Relaxed structures from a DFT study of interstitial W in InAl7N8 (Cm)

They can include metastable forms and reference structures, such as a clean host or a free molecule. Learned potentials proposed many of the starting structures, and made any amorphous part.

A periodic cell (Al28In4N32W), relaxed in r2SCAN:
65
Lattice="-5.0701 6.3149 5.4776 5.0701 6.3149 -5.4776 -5.1002 6.3149 -5.4806" pbc="T T T"
Al -0.145 11.27 -8.043
N -0.677 9.472 -7.433
Al -2.635 15.785 -7.374
Al -2.595 9.471 -7.272
Al -2.575 12.698 -7.265
N -0.685 12.778 -7.206
N -3.311 15.779 -5.689
In -5.059 6.303 -5.466
In 0.053 9.472 -5.467
N 2.151 9.471 -5.476
In -5.059 12.639 -5.466
N -2.968 6.295 -5.433
Al -0.012 6.28 -5.404
N 1.942 6.263 -5.413
Al -5.099 9.471 -5.423
N -3.143 9.471 -5.436
N -2.968 12.645 -5.433
N -0.664 7.769 -4.499
Al -2.541 7.881 -4.515
Al 2.554 7.879 -4.55
N -5.741 7.998 -4.465
N -5.741 10.944 -4.465
Al -2.542 11.06 -4.515
N -0.664 11.174 -4.499
Al -2.491 14.226 -4.476
N -5.715 14.331 -4.432
N -5.715 17.241 -4.433
W -4.146 15.787 -3.624
Al -0.02 7.865 -2.769
N 1.879 7.878 -2.77
Al -0.02 11.078 -2.769
Al 0.006 4.752 -2.682
N 1.933 4.76 -2.667
Al -5.107 7.943 -2.723
N -3.205 7.926 -2.712
Al -5.107 11 -2.723
N -3.205 11.016 -2.712
N -3.293 4.905 -2.55
Al -5.213 13.989 -2.566
N -3.29 14.038 -2.555
N -5.81 9.472 -1.957
N -0.683 9.471 -1.973
N -0.699 6.333 -1.943
Al -2.565 9.471 -1.859
N -0.698 12.61 -1.943
Al -2.445 3.157 -1.846
N -0.533 3.157 -1.782
Al -2.59 6.381 -1.781
Al -7.644 12.559 -1.787
Al -2.589 12.562 -1.782
N -5.754 12.481 -1.728
Al -0.16 9.47 -0.222
In -5.076 9.471 -0.001
N -2.93 9.471 0.016
Al -5.083 6.348 0.073
N -3.128 6.365 0.066
Al -2.516 4.748 0.929
Al -2.516 7.907 1
Al -7.56 11.032 1.004
Al -2.516 11.036 0.999
N -5.696 7.793 1.057
N -5.695 11.15 1.057
N -3.191 4.749 2.709
Al -5.065 7.876 2.796
N -3.137 7.868 2.812

A periodic cell (Al28In4N32W, atomic moments summing to 1.6 μB), relaxed in r2SCAN:
65
Lattice="-5.0701 6.3149 5.4776 5.0701 6.3149 -5.4776 -5.1002 6.3149 -5.4806" pbc="T T T"
Al -0.021 11.053 -8.278
Al -2.331 9.305 -7.98
N -0.562 9.412 -7.579
Al 2.406 9.45 -7.374
Al -2.538 12.565 -7.271
N -0.639 12.566 -7.3
Al -2.646 15.744 -7.261
W -3.943 9.737 -6.3
N -2.968 6.306 -5.461
In -5.075 6.446 -5.47
N 2.081 9.439 -5.452
In -0.236 9.456 -5.51
In -5.024 12.338 -5.536
Al -0.088 12.65 -5.455
N -2.892 12.649 -5.424
N -3.196 15.767 -5.436
N -2.694 9.472 -4.94
N -5.708 14.195 -4.571
Al -2.537 14.226 -4.517
N -5.763 17.266 -4.531
N -0.556 7.709 -4.43
Al -2.452 7.764 -4.398
Al 2.289 7.775 -4.43
N -0.543 11.197 -4.405
N -6.026 7.896 -4.332
N -6.083 11.027 -4.276
Al -2.437 11.177 -4.345
N -3.219 4.712 -2.767
N 1.863 4.688 -2.812
Al -5.059 14.098 -2.823
Al -0.143 4.801 -2.747
N -3.26 7.849 -2.681
Al -5.172 7.876 -2.696
Al -0.056 7.865 -2.653
Al -5.166 11.009 -2.682
N -3.196 14.174 -2.734
N 1.822 7.819 -2.604
N -3.236 11.067 -2.636
Al -0.044 11.057 -2.628
N -0.817 6.336 -1.963
N -0.775 3.158 -1.887
N -5.825 9.435 -1.909
Al -2.552 9.446 -1.866
N -0.743 12.638 -1.928
Al -2.672 6.268 -1.837
N -0.644 9.457 -1.82
Al -7.584 12.592 -1.83
N -5.683 12.617 -1.797
Al -2.62 12.64 -1.79
N -3.255 6.263 -0.059
In -5.045 9.447 0.025
N -2.94 9.418 -0.013
Al -0.04 9.426 0.018
Al -5.129 12.577 0.016
N -3.218 12.583 0.012
Al -1.004 3.16 0.215
Al -2.474 7.744 0.759
Al -2.53 11.048 0.843
Al -7.649 11.018 0.919
N -5.739 7.79 1.036
N -5.782 11.133 0.981
Al -2.82 4.805 1.052
N -3.099 7.683 2.525
Al -5.057 7.862 2.772
N -3.254 4.708 2.887

A periodic cell (Al28In4N32W, charge +6), relaxed in r2SCAN:
65
Lattice="-5.0701 6.3149 5.4776 5.0701 6.3149 -5.4776 -5.1002 6.3149 -5.4806" pbc="T T T"
Al -0.863 10.988 -8.14
N -0.787 9.336 -7.419
Al -2.591 15.743 -7.414
N -0.647 12.605 -7.286
Al -2.554 12.724 -7.252
Al -2.642 9.277 -7.246
In -0.019 9.42 -5.505
N 2.077 9.44 -5.519
N -3.234 9.45 -5.471
N -3.041 12.596 -5.484
N -2.984 15.661 -5.508
Al -0.086 12.54 -5.439
Al -2.587 11.015 -4.562
N -0.791 7.602 -4.482
Al 2.533 7.922 -4.534
Al -2.699 7.988 -4.536
N -5.812 10.91 -4.506
N -0.72 11.066 -4.498
Al -2.513 14.081 -4.504
N -5.892 14.223 -4.468
N -5.438 17.156 -4.483
N -5.757 7.988 -4.436
Al -1.419 5.935 -3.807
N -2.857 4.703 -2.845
N 1.853 7.855 -2.759
Al -5.134 10.99 -2.785
N -3.247 11.005 -2.777
Al -0.046 10.987 -2.77
Al -5.127 14.179 -2.785
N -3.21 14.216 -2.766
N 2.163 4.701 -2.675
Al -5.124 7.836 -2.714
N -3.208 7.806 -2.732
Al -0.02 7.899 -2.706
Al 0.23 4.596 -2.536
N -0.745 6.218 -2.057
N -0.748 12.545 -2.058
N -5.785 9.424 -1.996
Al -2.622 12.585 -1.958
N -0.705 9.423 -1.883
Al -2.626 9.457 -1.944
Al -7.575 12.517 -1.884
N -5.678 12.577 -1.862
Al -2.43 3.045 -1.828
N -0.523 3.068 -1.804
Al -2.706 6.324 -1.673
Al -4.912 12.701 -0.191
N -3.027 12.679 -0.072
In -0.346 12.701 -0.109
In -0.035 6.285 0.008
In -5.198 9.396 -0.037
N -2.866 9.447 -0.003
Al -0.873 9.362 -0.044
Al -0.057 3.138 0.057
N -3.235 6.239 0.062
N -8.031 12.458 0.109
Al -2.574 4.679 0.946
W -8.586 10.81 0.904
Al -3.157 11.079 0.905
N -5.718 7.72 1.005
Al -2.661 7.764 1.025
N -5.12 11.203 1.045
Al -5.086 7.794 2.739
N -3.207 4.678 2.763
N -3.214 7.76 2.822

A periodic cell (Al56In8N64W, charge +4), relaxed in r2SCAN:
129
Lattice="-10.1702 -6.3149 -0.003 10.1702 -6.3149 0.003 0.0301 -6.3149 10.9582" pbc="T T T"
N -2.939 -9.472 0.008
Al -0.016 -9.473 0.03
N 1.944 -9.473 0.017
Al -5.049 -6.294 -0.003
N -3.12 -6.317 0.02
Al 5.12 -6.335 0
N 7.05 -6.313 0.022
N 2.193 -3.156 0.079
Al 2.573 -7.94 0.949
Al -2.519 -11.034 0.961
N -0.64 -10.95 1.02
Al 2.573 -11.005 0.95
N -0.64 -7.995 1.02
Al -2.519 -7.91 0.961
N -5.619 -7.757 1.01
N 4.473 -7.785 1.007
Al 7.536 -7.815 1.017
Al -7.408 -7.644 0.98
Al 2.761 -4.987 0.983
N 4.55 -4.872 1.014
N -5.696 -4.844 1.004
Al -2.634 -4.814 1.015
N -0.663 -4.606 1.082
N -0.663 -1.708 1.081
W 0.916 -3.155 1.373
N -8.345 -7.96 2.688
N 1.825 -4.67 2.691
Al -5.046 -11.063 2.773
N -3.162 -11.056 2.768
Al 5.057 -11.073 2.775
Al -0.001 -10.996 2.76
N 1.915 -11.032 2.753
Al -0.001 -7.951 2.759
Al -5.046 -7.882 2.773
N -3.161 -7.889 2.768
N 1.915 -7.914 2.752
Al 5.057 -7.871 2.774
N 6.998 -7.859 2.802
N -3.173 -4.77 2.799
Al -0.171 -14.053 2.91
Al -0.171 -4.893 2.911
N -0.703 -9.473 3.533
N -5.829 -6.339 3.501
N 4.341 -6.29 3.504
N -0.667 -3.158 3.472
N -5.657 -9.472 3.648
Al -2.537 -12.577 3.7
Al 2.474 -12.581 3.682
N -0.617 -12.528 3.738
Al -7.532 -9.473 3.706
Al -2.579 -9.473 3.668
Al 2.594 -9.473 3.669
N 4.516 -9.472 3.668
Al 7.542 -9.473 3.679
Al -2.537 -6.367 3.699
N -0.617 -6.418 3.738
Al 2.473 -6.364 3.682
In 0.005 -15.787 5.509
N -2.99 -12.636 5.497
N 1.92 -12.632 5.499
In 5.075 -12.628 5.481
N -8.064 -9.472 5.473
Al -5.095 -9.472 5.523
N -3.153 -9.472 5.503
In 0.008 -9.472 5.49
N 2.119 -9.472 5.487
Al 5.072 -9.472 5.526
N 7.037 -9.472 5.51
N -2.99 -6.309 5.496
N 1.92 -6.313 5.499
In 5.075 -6.317 5.481
Al -0.022 -12.603 5.57
Al -0.023 -6.342 5.57
Al -2.536 -14.204 6.443
Al 2.546 -14.21 6.433
Al -2.545 -11.061 6.416
Al 7.634 -11.055 6.445
Al -7.624 -11.049 6.43
Al 2.556 -11.044 6.433
Al -2.545 -7.883 6.416
Al 2.557 -7.9 6.433
N -0.655 -14.09 6.496
N -0.669 -11.153 6.508
N -5.758 -10.937 6.471
N 4.43 -10.936 6.497
N -5.759 -8.007 6.471
N 4.43 -8.008 6.498
N -0.67 -7.792 6.508
N -0.655 -4.855 6.496
N -3.153 -14.23 8.248
Al 0.005 -14.192 8.241
N 1.92 -14.189 8.237
Al 5.056 -14.206 8.207
N -8.25 -11.071 8.233
Al -5.114 -11.053 8.204
N -3.212 -11.071 8.21
Al -0.01 -11.068 8.228
Al 10.175 -11.068 8.244
Al 5.112 -11.037 8.227
N -3.213 -7.873 8.21
Al -0.01 -7.877 8.228
Al 5.113 -7.908 8.227
N 1.908 -11.059 8.261
N 7.018 -11.03 8.251
N 1.908 -7.886 8.261
Al -2.62 -9.472 8.934
N -0.685 -12.616 9.021
N -5.762 -9.472 8.987
N -0.697 -9.472 9.03
Al 2.568 -9.472 9.032
N 4.421 -9.472 8.997
N -0.686 -6.329 9.021
Al -2.46 -15.787 9.131
N -0.542 -15.787 9.147
Al 2.503 -15.788 9.117
Al -7.552 -12.62 9.106
N -5.64 -12.638 9.141
Al -2.574 -12.638 9.112
Al 2.618 -12.639 9.109
N 4.53 -12.621 9.144
Al 7.596 -12.622 9.115
Al -0.944 -9.472 10.819
In -5.004 -15.787 10.93
In -10.106 -12.615 10.947
N -8.002 -12.578 10.948
In 0.064 -12.645 10.95
In -5.045 -9.472 10.924
N -2.83 -9.472 10.943
N 2.168 -12.682 10.95

A periodic cell (Al56In8N64W, charge +2, atomic moments summing to 1.7 μB), relaxed in r2SCAN:
129
Lattice="-10.1702 -6.3149 -0.003 10.1702 -6.3149 0.003 0.0301 -6.3149 10.9582" pbc="T T T"
N -2.962 -9.472 0.011
Al -0.019 -9.472 0.037
N 1.942 -9.472 0.027
N -8.024 -6.283 -0.001
Al -5.072 -6.299 0.015
N -3.144 -6.325 0.018
N 2.147 -6.346 0.002
Al 5.098 -6.329 0.017
N 7.026 -6.304 0.021
In 5.084 -3.158 0.002
N 2.295 -3.157 0.088
Al -7.454 -7.787 0.919
Al 2.716 -4.842 0.922
Al -2.532 -11.034 0.961
Al 2.571 -11.027 0.959
N -0.648 -10.945 1.021
N -0.648 -8 1.021
Al -2.532 -7.91 0.961
Al 2.571 -7.917 0.958
N 4.471 -7.794 1.016
Al 7.547 -7.804 1.017
N -5.631 -7.739 1.029
N 4.539 -4.89 1.033
N -5.7 -4.835 1.013
Al -2.624 -4.826 1.015
N -0.738 -4.695 1.089
N -0.738 -1.621 1.088
W 0.795 -3.158 1.572
N -8.29 -7.877 2.736
N 1.881 -4.753 2.739
Al -5.064 -11.072 2.776
N -3.167 -11.057 2.776
Al 5.058 -11.07 2.784
Al 0 -10.992 2.761
N 1.916 -11.025 2.764
Al -0.001 -7.955 2.76
Al -5.064 -7.872 2.776
N -3.167 -7.888 2.776
N 1.916 -7.92 2.764
Al 5.058 -7.874 2.784
N 6.983 -7.859 2.808
N -3.188 -4.77 2.806
Al -0.137 -14.002 2.883
Al -0.137 -4.945 2.884
N -0.658 -3.158 3.44
N -0.707 -9.473 3.541
N -5.804 -6.322 3.529
N 4.367 -6.307 3.532
Al -2.54 -12.582 3.701
Al 2.49 -12.603 3.666
Al -7.554 -9.473 3.679
N -5.661 -9.472 3.656
Al -2.587 -9.473 3.669
Al 2.592 -9.472 3.674
N 4.512 -9.472 3.678
Al 7.557 -9.473 3.66
Al -2.54 -6.363 3.701
Al 2.489 -6.343 3.666
N -0.623 -12.511 3.755
N -0.623 -6.435 3.754
N -2.983 -12.633 5.507
N 1.932 -12.622 5.51
In 5.079 -12.626 5.497
N -8.058 -9.472 5.473
Al -5.104 -9.472 5.519
N -3.154 -9.472 5.511
In 0.012 -9.473 5.495
N 2.122 -9.472 5.497
Al 5.078 -9.472 5.528
N 7.048 -9.472 5.503
N -2.983 -6.312 5.508
N 1.932 -6.323 5.509
In 5.08 -6.318 5.497
In 0.011 -3.158 5.477
Al -0.008 -12.6 5.573
Al -0.009 -6.345 5.573
Al -2.527 -14.205 6.444
Al 2.544 -14.209 6.434
Al -7.626 -11.05 6.43
Al -2.54 -11.058 6.429
Al 7.643 -11.054 6.446
Al -2.54 -7.886 6.429
N -0.646 -14.096 6.491
N -0.665 -11.153 6.516
Al 2.56 -11.038 6.453
N -5.756 -10.933 6.483
N 4.437 -10.932 6.505
N -5.757 -8.011 6.484
N 4.437 -8.012 6.505
Al 2.56 -7.906 6.453
N -0.666 -7.792 6.516
N -0.646 -4.849 6.491
N -3.151 -14.228 8.246
Al 0.005 -14.194 8.242
N 1.921 -14.191 8.243
Al 5.056 -14.208 8.221
N -8.249 -11.068 8.239
Al -5.114 -11.051 8.218
N -3.211 -11.065 8.22
Al -0.002 -11.066 8.24
Al 10.175 -11.065 8.244
Al 5.108 -11.029 8.239
N 7.019 -11.031 8.249
N -3.212 -7.88 8.221
Al -0.002 -7.878 8.24
Al 5.108 -7.915 8.239
N 1.91 -11.054 8.267
N 1.91 -7.89 8.267
N -0.69 -12.623 9.015
N -5.763 -9.472 9.001
Al -2.603 -9.472 8.974
N -0.694 -9.472 9.034
N 4.426 -9.472 8.995
N -0.69 -6.321 9.015
Al -2.475 -15.787 9.141
N -0.551 -15.787 9.149
Al 2.502 -15.787 9.132
Al -7.56 -12.63 9.119
N -5.644 -12.636 9.142
Al -2.578 -12.636 9.123
Al 2.61 -12.629 9.122
N 4.526 -12.623 9.145
Al 7.592 -12.623 9.126
Al 2.545 -9.472 9.15
In -10.099 -12.623 10.948
In -5.025 -9.472 10.939
Al -0.859 -9.473 10.852
In 0.071 -12.637 10.952
N -2.815 -9.473 10.951

A periodic cell (Al56In8N64W), relaxed in r2SCAN:
129
Lattice="-10.1702 -6.3149 -0.003 10.1702 -6.3149 0.003 0.0301 -6.3149 10.9582" pbc="T T T"
N -2.856 -9.51 0.045
Al -5.129 -6.31 0.003
N 2.189 -6.261 0.001
Al -0.019 -3.159 0.02
N 1.946 -3.146 0.005
N 2.303 -9.434 0.347
Al -0.945 -9.606 0.596
Al -7.635 -7.89 0.922
Al 7.658 -7.909 0.926
Al -2.511 -4.735 0.925
N -0.622 -4.697 0.941
Al 2.557 -4.699 0.932
N -0.626 -1.642 0.944
Al 2.609 -11.117 1.025
N -5.725 -7.793 0.996
N 4.487 -7.745 1.036
N -5.695 -4.884 1.024
N 4.471 -4.827 1.008
Al -2.81 -11.244 1.081
Al -2.735 -7.768 1.051
Al 2.629 -7.761 1.055
N -0.943 -7.89 1.28
N -1.019 -11.237 1.367
N -8.266 -7.902 2.731
N -3.156 -4.761 2.75
Al -0.015 -4.736 2.703
N 1.913 -4.718 2.736
Al -0.023 -1.59 2.706
N 1.871 -11.056 2.784
Al -5.165 -7.873 2.778
N -3.285 -7.865 2.849
N 1.874 -7.891 2.791
Al 5.114 -7.875 2.759
N 7.02 -7.871 2.759
Al -5.065 -4.759 2.751
Al 4.994 -4.751 2.8
N -3.308 -11.078 2.882
Al -0.037 -11.091 2.882
Al -0.036 -7.887 2.852
N -5.823 -6.296 3.519
N 4.34 -6.339 3.517
N -0.695 -3.167 3.472
Al 2.47 -12.631 3.648
Al -7.614 -9.465 3.619
N -0.73 -9.483 3.572
Al 2.587 -9.473 3.633
N 4.519 -9.473 3.644
Al 7.595 -9.476 3.633
Al 2.465 -6.32 3.639
N -0.57 -12.683 3.724
Al -2.483 -12.637 3.67
N -5.713 -9.463 3.665
Al -2.635 -9.472 3.682
Al -2.493 -6.306 3.67
N -0.579 -6.283 3.702
N -8.05 -9.483 5.445
N 1.934 -6.36 5.449
In 5.119 -6.335 5.447
In 0.005 -3.16 5.442
N -2.958 -12.627 5.493
Al -0.001 -12.614 5.503
N 1.942 -12.617 5.482
Al -5.085 -9.471 5.493
N -3.144 -9.463 5.523
In 0.033 -9.456 5.512
N 2.145 -9.48 5.47
Al 5.078 -9.478 5.495
N 7.034 -9.475 5.49
In -5.056 -6.308 5.456
N -2.954 -6.309 5.496
Al -0.007 -6.312 5.514
Al 2.574 -14.19 6.333
Al -7.577 -11.12 6.275
Al -2.531 -14.206 6.41
N -0.666 -14.074 6.401
Al 2.567 -11.052 6.422
Al -2.508 -11.05 6.428
Al 7.662 -11.049 6.429
N -5.713 -10.947 6.444
Al -2.509 -7.885 6.436
Al 2.566 -7.906 6.418
N -0.631 -11.158 6.493
N 4.442 -10.937 6.479
N -5.728 -8.006 6.461
N 4.443 -8.014 6.476
N -0.636 -7.764 6.506
N -0.637 -4.849 6.468
N -8.171 -11.221 8.025
N 1.936 -14.179 8.121
Al -0.024 -14.036 8.094
N -3.177 -14.216 8.227
Al -5.023 -11.072 8.179
N 1.928 -11.072 8.229
N -3.142 -11.035 8.223
Al 0.007 -11.027 8.242
Al 5.089 -11.046 8.214
N 6.994 -11.037 8.233
Al -5.034 -7.896 8.191
N -3.141 -7.899 8.231
N 1.932 -7.906 8.228
Al 5.089 -7.913 8.212
Al 0.07 -4.779 8.186
Al 0.011 -7.861 8.254
Al 2.71 -15.909 8.636
N -0.629 -15.699 8.849
N -5.664 -9.492 8.925
N -0.719 -12.562 8.974
N 4.416 -9.48 8.994
N -0.689 -6.29 8.996
Al -2.5 -15.783 9.056
Al -7.543 -12.66 9.09
N -5.63 -12.637 9.112
Al -2.585 -12.618 9.12
Al 2.611 -12.642 9.112
N 4.522 -12.642 9.104
Al 7.599 -12.625 9.127
Al -2.479 -9.468 9.13
N -0.558 -9.45 9.134
Al 2.512 -9.485 9.121
W 0.92 -15.507 10.132
In -5.025 -15.782 10.933
In 0.064 -12.845 10.931
N 6.967 -12.687 10.942
N -7.99 -12.623 10.94
In 0.056 -18.724 10.953
In 5.054 -15.784 10.954
N -3.178 -12.607 10.953
Al 5.051 -12.638 10.954
N -2.962 -9.482 10.951

A periodic cell (Al56In8N64W, charge +6), relaxed in r2SCAN:
129
Lattice="-10.1702 -6.3149 -0.003 10.1702 -6.3149 0.003 0.0301 -6.3149 10.9582" pbc="T T T"
In -0.009 -12.635 0.028
N 1.948 -9.475 0.028
N -8.069 -6.313 0.027
In 0.02 -6.331 0.009
Al 5.084 -6.317 0.03
N 7.028 -6.325 0.025
In -5.073 -3.161 0.014
N -2.962 -3.175 0.003
N 1.903 -3.163 0.04
Al 0.01 -9.489 0.055
Al -5.168 -6.323 0.096
N -3.219 -6.323 0.119
Al -0.027 -3.164 0.076
Al -2.548 -11.06 0.945
Al 2.558 -7.887 0.925
Al 7.629 -7.901 0.947
Al 2.558 -4.733 0.949
Al 2.541 -11.05 0.959
N -0.679 -10.938 1.001
N -0.673 -8.015 0.983
Al -7.635 -7.902 0.963
Al -2.544 -7.921 0.972
N -5.764 -7.804 1.017
N 4.428 -7.776 0.994
N -5.761 -4.84 1.022
N 4.433 -4.848 0.986
Al -2.55 -4.73 0.984
N -0.679 -4.649 0.989
N -0.672 -1.7 1.02
Al -0.02 -11.057 2.712
Al -5.089 -7.883 2.749
Al -0.027 -7.904 2.721
N 1.87 -7.897 2.723
Al 5.066 -7.898 2.72
Al -5.095 -4.759 2.749
Al 0.004 -4.718 2.723
N 1.904 -4.702 2.742
Al 5.073 -4.74 2.716
Al 0.016 -1.61 2.735
N -3.18 -11.089 2.783
N 1.877 -11.053 2.755
N -8.256 -7.902 2.767
N -3.171 -7.884 2.758
N 6.977 -7.894 2.785
N -3.187 -4.755 2.774
N 4.348 -6.332 3.439
N -0.701 -9.489 3.498
Al 2.515 -9.465 3.512
N -5.75 -6.315 3.528
N -0.688 -3.162 3.507
Al -2.482 -12.655 3.59
Al 2.548 -12.631 3.614
Al -7.578 -9.465 3.64
Al -2.603 -9.466 3.605
N 4.428 -9.469 3.608
Al 7.622 -9.496 3.557
Al -2.483 -6.322 3.629
N -0.566 -6.312 3.629
Al 2.443 -6.303 3.567
N -0.588 -12.642 3.655
N -5.652 -9.485 3.658
Al 0.161 -12.687 5.366
In -0.003 -9.625 5.402
Al 4.31 -9.533 5.439
Al -0.019 -6.242 5.428
In 4.778 -6.186 5.384
N 2.008 -12.611 5.472
N 7.198 -9.581 5.477
N 2.257 -9.459 5.496
In 10.172 -9.464 5.461
N -8.041 -9.44 5.48
Al -5.117 -9.397 5.478
N -3.123 -9.389 5.465
In -4.993 -6.303 5.465
N -2.856 -6.338 5.491
N 1.976 -6.246 5.462
N -2.99 -12.686 5.591
Al 2.606 -14.208 6.434
Al -2.701 -10.864 6.405
W 6.773 -8.071 6.393
Al -2.421 -7.876 6.434
Al 1.903 -7.835 6.403
N -0.429 -14.048 6.522
N -0.74 -11.267 6.515
Al 2.555 -11.143 6.499
Al 7.739 -11.149 6.49
Al -7.631 -10.974 6.453
N 4.413 -10.98 6.519
N -5.701 -10.875 6.518
N -5.696 -7.971 6.488
N 4.837 -8.049 6.466
N -0.331 -7.833 6.472
N -0.58 -4.849 6.507
Al -1.495 -12.822 7.238
N -2.954 -14.194 8.195
Al -10.115 -11.082 8.247
N -3.128 -11.096 8.229
Al 5.119 -11.051 8.237
N -8.218 -11.04 8.247
N 7.039 -11.024 8.239
Al -5.034 -7.906 8.222
N -3.085 -7.927 8.212
Al 0.187 -14.322 8.299
N 2.022 -14.199 8.269
N 1.895 -11.103 8.255
Al -5.088 -11.029 8.26
Al 0.044 -11.026 8.302
Al 0.027 -7.877 8.33
N 2.089 -7.866 8.262
Al 4.399 -7.901 8.285
N -0.768 -12.666 8.943
N -5.715 -9.469 9.003
N 4.34 -9.537 9.009
N -0.662 -6.319 9.001
N 4.577 -12.632 9.137
Al -2.386 -15.867 9.179
N -0.506 -15.821 9.159
Al 2.58 -15.783 9.167
Al 2.674 -12.652 9.156
N -5.662 -12.608 9.16
Al 7.609 -12.643 9.152
Al -7.605 -12.527 9.2
Al 2.465 -9.559 9.201
Al -2.457 -9.453 9.161
N -0.531 -9.473 9.153
Al -2.711 -12.576 9.35
In -5.044 -15.781 10.947
N -2.942 -15.785 10.945
N 2.141 -12.622 10.946

A periodic cell (Al56In8N64W, charge +1, atomic moments summing to 0.8 μB), relaxed in r2SCAN:
129
Lattice="-10.1702 -6.3149 -0.003 10.1702 -6.3149 0.003 0.0301 -6.3149 10.9582" pbc="T T T"
N -2.993 -9.472 0.014
Al -0.027 -9.472 0.044
N 1.933 -9.472 0.034
In -10.135 -6.313 -0.002
N -8.031 -6.279 0.001
Al -5.09 -6.305 0.027
N -3.159 -6.326 0.021
In 0.036 -6.318 0.002
N 2.139 -6.35 0.004
Al 5.08 -6.323 0.029
N 7.011 -6.303 0.024
N -2.843 -3.158 0
N 2.366 -3.156 0.025
In 5.028 -3.157 0.009
Al -7.505 -7.824 0.91
Al 2.664 -4.804 0.912
Al -2.551 -11.032 0.963
Al 2.564 -11.032 0.965
N -0.663 -10.941 1.023
N -0.663 -8.004 1.023
Al -2.551 -7.913 0.963
Al 2.565 -7.912 0.964
N 4.462 -7.797 1.022
Al 7.555 -7.804 1.019
N -5.66 -7.732 1.042
N 4.509 -4.896 1.045
N -5.708 -4.831 1.019
Al -2.616 -4.826 1.018
N -0.751 -4.708 1.086
N -0.75 -1.608 1.085
W 0.83 -3.158 1.645
N -3.179 -11.059 2.782
Al 5.057 -11.068 2.788
Al -0.009 -10.996 2.762
N 1.909 -11.021 2.771
Al -0.01 -7.951 2.762
Al -5.083 -7.869 2.779
N -3.179 -7.886 2.782
N 1.909 -7.924 2.77
Al 5.058 -7.877 2.787
N 6.975 -7.863 2.811
N -8.27 -7.849 2.784
N -3.196 -4.768 2.809
N 1.9 -4.781 2.787
Al 5.087 -4.761 2.782
Al -0.12 -14.019 2.878
Al -0.121 -4.927 2.879
N -0.716 -9.473 3.545
N -5.799 -6.312 3.542
N 4.371 -6.318 3.545
N -0.67 -3.158 3.467
Al -2.539 -12.588 3.699
Al 2.491 -12.603 3.672
Al -7.56 -9.473 3.685
N -5.661 -9.472 3.669
Al -2.598 -9.473 3.671
Al 2.588 -9.472 3.675
N 4.508 -9.472 3.683
Al 7.565 -9.473 3.663
Al -2.54 -6.358 3.699
Al 2.491 -6.342 3.672
N -0.625 -12.519 3.751
N -0.626 -6.428 3.751
In -5.085 -12.631 5.499
N -2.977 -12.631 5.512
N 1.935 -12.617 5.52
In 5.085 -12.628 5.502
N -8.053 -9.472 5.492
Al -5.107 -9.472 5.525
N -3.156 -9.472 5.518
In 0.013 -9.473 5.496
N 2.124 -9.472 5.5
Al 5.08 -9.472 5.53
N 7.047 -9.472 5.51
N -2.978 -6.314 5.512
N 1.935 -6.328 5.52
In 0.017 -3.158 5.48
Al -0.006 -12.602 5.57
Al -0.007 -6.344 5.57
Al -2.521 -14.205 6.446
Al 2.544 -14.206 6.441
Al -7.626 -11.053 6.438
Al -2.537 -11.057 6.436
Al 7.649 -11.054 6.449
Al -2.538 -7.888 6.436
N -0.642 -14.095 6.497
N -0.664 -11.153 6.519
Al 2.562 -11.039 6.454
N -5.754 -10.934 6.494
N 4.44 -10.933 6.505
N -5.754 -8.01 6.494
N 4.44 -8.01 6.505
Al 2.563 -7.905 6.454
N -0.664 -7.793 6.519
N -0.643 -4.85 6.498
N -3.146 -14.223 8.247
Al 0.003 -14.194 8.248
Al 5.057 -14.21 8.231
N -8.251 -11.068 8.247
N -3.208 -11.06 8.229
Al 0.003 -11.065 8.245
Al -5.113 -11.049 8.228
Al 5.114 -11.032 8.238
N -3.209 -7.885 8.229
Al 0.003 -7.88 8.245
Al 5.114 -7.912 8.238
N 1.92 -14.191 8.25
N 1.913 -11.056 8.258
Al 10.173 -11.066 8.251
N 7.024 -11.037 8.25
N 1.913 -7.888 8.258
N -0.69 -12.622 9.017
N -5.765 -9.472 9.011
Al -2.59 -9.473 8.999
N -0.684 -9.473 9.046
N 4.448 -9.472 8.973
N -0.691 -6.322 9.017
Al 2.5 -15.787 9.142
Al -7.564 -12.635 9.127
N -5.646 -12.636 9.145
Al -2.578 -12.634 9.132
Al 2.606 -12.624 9.13
N 4.524 -12.622 9.148
Al 7.592 -12.626 9.135
Al 2.562 -9.472 9.139
Al -2.489 -15.787 9.15
N -0.56 -15.787 9.155
In -5.018 -9.472 10.949
Al -0.809 -9.474 10.879
